Relaxed structures: amorphous As28Si13Te52.5Se6.5

A learned potential made each cell by melting and quenching, and set its density. DFT then relaxed only the atoms.

A cell of the glass (As22Se5Si10Te41), relaxed in r2SCAN-D3:
78
Lattice="13.7506 0 0 0 13.7506 0 0 0 13.7506" pbc="T T T"
Te 2.317 8.192 0.224
Te 0.099 2.732 0.611
As 4.179 2.234 0.672
Te 11.869 12.311 0.834
Si 1.102 10.302 0.898
Se 2.043 12.414 0.889
Te 9.28 3.522 1.107
Si 0.452 6.817 1.294
Te 1.833 4.683 1.455
As 6.423 4.793 1.974
Te 11.058 5.273 2.224
Si 0.184 13.015 2.162
Te 6.531 8.627 2.269
Te 8.092 13.285 2.252
Si 5.444 2.709 2.65
As 0.288 1.506 2.925
As 4.51 5.924 3.122
Te 9.004 9.381 3.089
Si 0.872 9.912 3.186
Te 13.518 7.709 3.607
Si 6.878 1.158 3.732
Te 11.559 1.379 3.824
Se 3.062 9.973 3.939
Si 8.319 11.592 4.111
As 13.7 11.837 4.223
Te 3.413 0.221 4.533
Te 4.097 3.77 4.576
As 5.748 7.498 4.564
Se 8.288 2.559 4.879
Si 2.206 11.821 4.993
Te 0.81 4.355 5.245
Se 6.304 11.307 5.187
Te 7.778 6.057 5.311
Si 5.797 13.538 5.332
Te 10.157 12.32 5.665
Te 11.988 4.684 6.234
As 11.494 2.112 6.352
As 6.735 3.05 6.703
Te 3.018 7.838 6.9
As 13.613 0.973 7.035
Te 10.273 8.56 7.062
Te 13.581 9.869 7.183
As 7.852 7.58 7.428
Te 1.55 2.938 7.492
As 0.55 7.361 7.489
Te 1.97 11.577 7.508
Te 6.358 0.563 7.635
As 9.26 10.92 7.679
Te 4.021 5.692 8.267
Te 8.503 3.563 8.634
As 11.199 11.694 9.026
Te 5.681 10.193 9.09
As 8.643 6.099 9.266
As 13.039 0.887 9.525
Te 10.492 0.39 9.658
Te 5.293 3.111 10.13
Te 0.458 6.935 10.139
Te 13.06 3.434 10.313
Te 3.093 10.541 10.637
Te 2.91 0.076 10.71
Te 3.142 6.666 10.722
Te 9.936 8.563 10.809
Te 2.684 3.015 11.087
Te 6.704 6.463 11.104
Se 10.672 3.428 11.244
As 0.309 11.133 11.217
Si 6.668 10.248 11.345
As 10.493 11.076 11.322
As 0.548 13.489 11.64
Te 8.163 12.248 11.711
As 6.859 3.438 12.232
As 7.878 8.441 12.408
Te 4.72 10.624 12.936
Te 10.585 1.744 13.222
As 12.932 10.301 13.294
Te 6.296 1.089 13.391
As 5.069 4.473 13.625
Te 12.084 6.602 13.722

A cell of the glass (As22Se5Si10Te41), relaxed in r2SCAN-D3:
78
Lattice="13.7506 0 0 0 13.7506 0 0 0 13.7506" pbc="T T T"
Te 9.77 6.433 0.197
As 3.075 2.718 0.47
Si 6.371 4.543 0.524
Te 0.578 8.624 0.714
Te 6.514 2.052 0.895
Te 7.453 12.098 1.29
Te 0.934 3.664 1.707
Te 4.733 11.822 1.719
Te 10 3.979 1.981
As 6.69 7.93 2.045
As 4.493 2.58 2.487
As 4.221 8.242 2.517
As 6.567 5.521 2.681
As 4.063 5.708 2.843
Si 13.17 9.514 2.769
Te 0.568 11.764 2.962
Te 10.641 9.682 3.076
Te 12.234 5.813 3.219
Te 4.227 0.141 3.451
As 10.454 12.29 3.717
As 7.964 12.351 3.874
Te 10.53 1.904 4.08
Te 0.307 1.282 4.2
Te 9.735 6.381 4.409
Te 0.272 7.718 4.361
Te 7.895 1.168 4.545
Te 7.217 8.66 4.524
As 4.563 8.608 4.97
Te 1.402 3.671 5.296
As 13.377 11.457 5.401
Te 4.009 6.076 5.49
As 1.698 10.12 5.721
Se 3.091 12.092 6.074
Te 4.788 2.382 6.333
Te 10.151 11.728 6.3
As 0.341 13.599 6.431
As 10.664 7.614 6.58
Te 11.473 0.331 7.109
Te 7.441 5.078 7.127
Te 12.447 5.926 7.482
Se 1.199 3.24 7.844
As 5.996 12.475 7.95
Si 8.85 6.953 7.991
Te 10.935 3.755 8.129
Te 7.185 8.902 8.052
Te 1.212 9.079 8.111
Si 5.81 1.063 8.255
Si 3.727 12.074 8.26
Si 3.455 3.17 8.357
Te 8.313 1.256 8.68
Te 3.71 9.645 9.045
Te 3.934 5.518 9.171
Te 13.564 11.765 9.441
Se 2.655 13.739 9.444
As 6.369 4.571 9.495
Se 9.978 11.287 9.567
Te 12.289 0.534 9.955
Si 7.914 10.405 9.965
As 4.324 1.665 10.051
As 9.446 6.773 10.259
As 6.207 11.994 10.37
As 10.749 4.686 10.604
As 7.103 6.47 10.936
Te 7.714 0.234 11.197
Te 12.115 8.417 11.195
Te 0.682 3.082 11.477
Si 10.396 10.198 11.527
As 1.294 11.078 11.509
As 8.943 3.326 11.609
Se 8.281 9.529 12.073
Si 8.001 5.208 12.75
Si 13.279 10.066 12.714
Te 13.227 0.86 12.827
Te 1.789 13.064 13.102
Te 0.003 5.058 13.24
Te 4.058 5.012 13.313
Te 11.387 11.611 13.377
Te 10.111 2.103 13.57

A cell of the glass (As22Se5Si11Te42), relaxed in r2SCAN-D3:
80
Lattice="13.8634 0 0 0 13.8634 0 0 0 13.8634" pbc="T T T"
Te 9.941 3.534 0.063
Si 5.847 10.686 0.054
Te 11.332 12.175 0.136
As 3.981 8.198 0.73
Se 7.665 11.866 0.746
Te 7.92 7.903 0.989
Te 12.904 4.139 1.233
As 7.03 5.486 1.245
Te 4.288 0.137 1.286
As 1.055 11.517 1.43
As 4.851 10.113 2.11
Te 4.632 6.1 2.166
Si 12.167 8.821 2.204
Si 3.274 11.884 2.315
Te 10.625 10.784 2.436
Te 13.819 13.564 2.656
Te 1.032 3.087 2.833
Te 9.871 1.459 2.906
Te 0.633 9.424 3.059
Te 0.987 5.949 3.268
As 10.024 4.016 3.544
Te 5.068 1.592 3.57
Se 11.054 7.428 3.684
As 1.918 0.415 4.328
Si 12.678 6.085 4.631
Se 7.001 12.166 4.611
As 3.058 12.122 4.658
Te 3.702 8.059 5.002
Si 5.076 13.358 4.97
Te 10.883 0.238 5.129
Te 7.888 4.044 5.19
Se 11.781 4.066 5.177
Te 6.314 7.708 5.737
Te 9.437 9.839 5.823
Te 11.93 10.97 6.441
Te 0.899 0.96 6.636
Te 13.451 7.191 6.746
Si 7.421 12.649 6.821
Te 2.962 9.636 7.112
Te 9.193 0.542 7.274
Te 4.49 3.98 7.291
Se 9.322 6.852 7.286
As 2.491 5.644 7.435
Te 5.182 13.73 7.456
Te 8.912 4.262 7.664
As 7.811 10.492 7.783
Si 11.33 7.501 8.134
Te 0.469 12.617 8.26
Te 5.948 7.396 8.501
Si 11.387 9.813 8.603
As 3.411 7.632 8.755
As 9.57 11.137 9.367
As 1.85 2.499 9.491
As 1.437 4.945 9.605
Te 11.973 2.348 9.749
Si 4.043 3.376 9.684
As 2.364 13.2 10.016
Te 11.742 6.35 10.319
Te 5.919 1.878 10.351
As 0.138 7.73 10.479
Te 13.063 10.234 10.451
Te 3.061 10.781 10.786
Te 11.57 13.749 10.81
As 3.487 5.267 11.043
Te 8.256 5.763 11.318
Te 8.849 9.698 11.435
Te 8.752 13.854 11.376
As 8.788 3.113 11.621
Si 1.269 2.391 11.784
As 13.01 3.465 11.947
Te 4.997 12.247 12.137
Te 1.086 13.779 12.257
As 6.172 5.154 12.739
As 6.642 2.689 12.77
Si 9.101 11.806 12.839
Te 0.618 7.53 13.029
As 6.01 8.434 13.126
Te 2.878 3.795 13.152
As 12.075 2.034 13.723
Te 11.841 7.772 13.802

A cell of the glass (As22Se5Si10Te41), relaxed in r2SCAN-D3:
78
Lattice="13.7506 0 0 0 13.7506 0 0 0 13.7506" pbc="T T T"
Te 3.082 5.455 0.004
Se 13.246 7.625 0.227
As 9.636 12.749 0.241
Si 0.662 5.704 0.708
Te 6.407 6.595 0.781
Te 5.102 10.221 0.986
Te 4.712 1.796 1.114
As 8.948 9.222 1.54
As 12.528 10.735 1.644
Te 10.093 4.876 1.921
As 6.331 13.561 1.917
Si 13.402 12.957 2.044
As 4.24 6.302 2.231
As 10.183 11.295 2.248
Te 2.083 12.419 2.375
Te 3.393 8.821 2.577
As 7.158 10.588 2.621
Si 7.972 6.092 2.673
Te 8.468 1.078 2.807
Te 3.01 1.141 3.146
Te 0.711 5.38 3.198
Te 12.335 7.224 3.62
As 9 7.994 3.73
Te 12.43 0.59 3.927
Te 13.141 9.865 4.101
Te 6.516 4.706 4.174
As 6.85 9.005 4.502
Si 8.133 0.016 5.089
Te 5.755 12.918 5.1
As 9.681 3.304 5.215
As 2.096 7.837 5.561
Se 9.51 11.936 5.558
Te 0.368 13.65 6.036
Te 12.1 3.943 6.179
As 8.124 4.982 6.209
Si 7.894 10.424 6.16
As 11.985 6.534 6.282
Te 4.217 6.668 6.505
Te 2.502 10.187 6.634
As 9.034 1.462 6.806
Te 4.902 2.538 7.166
As 0.504 6.939 7.342
Si 7.359 3.052 7.409
Te 1.466 4.497 7.607
Te 9.333 8.956 7.625
Te 6.228 11.688 7.57
Te 12.703 12.443 8.027
As 4.467 9 8.224
Te 13.657 9.678 8.342
Te 7.287 7.513 8.808
Te 2.958 13.257 8.769
Si 4.468 1.425 9.409
As 13.266 4.54 9.384
Te 3.12 7.224 9.541
As 7.347 3.912 9.616
Te 9.911 4.511 9.727
Te 13.37 1.942 9.758
Te 9.542 12.079 10.045
Te 11.929 8.272 10.232
Se 6.166 0.338 10.458
Te 10.007 0.989 10.62
Te 5.07 10.6 10.58
Se 3.417 2.928 10.784
Si 7.675 1.976 10.923
Te 6.898 8.692 11.257
Te 1.875 12.954 11.29
Si 1.548 1.705 11.361
As 0.852 5.225 11.354
Si 0.095 7.504 11.724
Te 2.186 8.891 11.653
Te 9.797 6.062 11.993
Te 10.483 10.897 12.389
As 13.251 4.123 13.12
Te 7.36 2.952 13.239
As 9.852 3.794 13.288
Te 12.892 0.389 13.6
As 1.049 2.253 13.636
Se 7.212 12.549 13.64

A cell of the glass (As22Se5Si10Te41), relaxed in r2SCAN-D3:
78
Lattice="13.7506 0 0 0 13.7506 0 0 0 13.7506" pbc="T T T"
Te 1.134 9.855 0.155
Te 6.904 0.213 0.641
Te 6.514 2.948 0.56
Te 12.814 5.407 0.617
As 11.389 7.602 0.8
Te 5 10.626 0.929
Se 8.874 9.907 0.967
Te 6.276 6.803 1.086
Te 2.856 4.24 1.232
Se 2.823 0.375 1.293
Te 10.551 0.57 1.628
Si 4.812 12.992 1.714
Te 13.15 1.622 1.832
Te 13.09 9.17 2.134
As 2.337 6.603 2.233
Si 8.012 8.201 2.272
As 9.999 6.942 2.787
As 9.853 10.983 2.891
Si 4.591 6.921 3.002
Te 8.899 3.675 3.074
Te 12.791 4.121 3.128
As 4.132 3.066 3.227
Si 2.486 0.248 3.592
As 7.557 11.322 3.729
As 9.462 1.284 3.893
As 4.745 9.043 4.075
Te 4.713 12.981 4.224
Te 0.535 12.585 4.282
Te 10.675 8.888 4.355
As 7.211 8.977 4.424
Se 2.242 2.291 4.571
Te 4.876 5.103 4.711
Te 11.65 1.679 5.436
Te 8.358 4.324 5.678
Te 12.101 5.93 5.837
Se 0.54 8.76 6.007
Te 8.026 12.429 6.058
Te 10.714 11.898 6.31
Si 10.736 3.868 6.397
Si 4.298 8.521 6.408
As 1.654 12.916 6.65
Se 2.017 5.424 7.102
Si 2.191 7.746 7.068
Te 6.017 7.1 7.62
Te 4.294 10.783 7.571
Te 10.524 9.506 7.732
Te 4.835 2.868 7.789
Si 13.647 5.736 7.847
As 0.193 11.364 7.928
Te 0.673 1.218 7.991
Te 10.547 3.568 8.844
As 6.936 3.805 8.962
Si 2.158 10.439 8.973
As 13.418 7.811 9.051
As 4.089 0.758 9.191
As 7.088 8.934 9.17
As 2.117 8.114 9.446
Te 10.405 13.16 9.418
As 13.059 4.045 9.481
Te 6.576 13.589 9.506
Te 9.116 7.202 9.627
As 0.035 13.059 9.809
As 10.066 10.612 10.073
As 7.6 1.942 10.56
As 5.966 5.091 10.898
Te 2.369 12.094 10.863
Te 12.734 6.135 11.046
Te 5.493 8.756 11.217
Te 12.463 10.269 11.155
Te 3.628 1.821 11.555
Te 8.348 5.736 11.843
Si 5.866 2.894 11.867
As 9.98 13.55 11.991
Te 10.947 2.297 12.102
Te 5.98 11.392 12.136
Te 13.517 1.965 12.764
Te 11.694 11.944 13.213
Te 2.597 7.531 13.548

A cell of the glass (As22Se5Si10Te41), relaxed in r2SCAN-D3:
78
Lattice="13.7506 0 0 0 13.7506 0 0 0 13.7506" pbc="T T T"
As 4.498 1.747 0.274
Te 1.846 12.724 0.341
Si 12.195 6.638 0.412
Si 6.016 3.548 0.526
Te 3.209 8.843 0.571
Te 5.17 5.864 1.033
Te 12.139 9.128 1.027
Se 5.469 11.612 1.298
Se 8.35 8.447 1.369
Te 0.712 2.357 1.78
Si 12.058 3.136 1.9
As 8.976 4.774 2.137
Si 7.368 6.522 2.113
Si 7.319 3.122 2.434
Te 11.968 13.077 2.354
As 12.014 5.47 2.543
Te 8.49 0.906 2.607
Te 0.932 5.654 2.889
Te 1.888 11.829 2.92
Si 10.897 1.473 3.142
As 4.419 12.355 3.362
Si 8.732 8.686 3.626
Se 8.463 10.942 3.796
Te 0.99 8.274 3.957
As 1.082 1.553 4.247
Te 3.595 4.389 4.287
Se 7.173 7.11 4.34
Te 3.822 7.904 4.312
Te 10.979 7.93 4.606
Te 6.18 3.262 4.662
As 13.135 13.45 4.676
Te 4.68 10.379 5.178
As 11.344 1.299 5.466
Te 12.04 10.393 5.5
Te 13.174 3.157 5.565
Te 9.573 11.572 6.02
Te 3.037 0.058 6.512
Te 7.253 0.325 6.746
Te 1.883 10.306 6.847
As 3.005 4.089 6.87
As 5.004 1.637 7.216
Te 1.137 5.917 7.29
Se 7.134 8.464 7.322
Te 10.946 4.35 7.97
Te 8.124 4.667 8.036
Te 4.863 5.594 7.976
As 3.445 11.899 8.251
Te 13.419 11.159 8.476
As 10.412 0.284 8.599
As 7.402 10.468 8.622
Si 8.211 7.087 8.78
Te 10.585 7.902 8.937
As 9.845 10.403 9.302
Te 7.97 13.586 9.452
Si 1.823 6.047 9.725
Te 5.016 1.279 9.804
As 10.655 2.48 9.787
As 2.772 2.612 9.85
Te 1.654 12.345 10.124
Te 13.074 1.546 10.267
As 3.813 4.836 10.264
Te 2.285 8.449 10.252
As 11.757 13.034 10.401
Te 13.475 5.356 10.881
Te 6.79 7.091 10.881
Te 6.159 9.778 10.858
As 9.598 10.323 11.8
Te 12.215 9.787 12.091
As 7.359 3.482 12.334
Te 2.456 2.492 12.45
Te 9.878 12.903 12.375
Te 10.222 6.359 12.53
As 1.206 8.53 12.642
Te 6.744 0.899 12.866
As 0.655 6.132 13.214
Te 11.202 2.581 13.349
As 3.827 11.157 13.342
Si 9.313 4.243 13.577
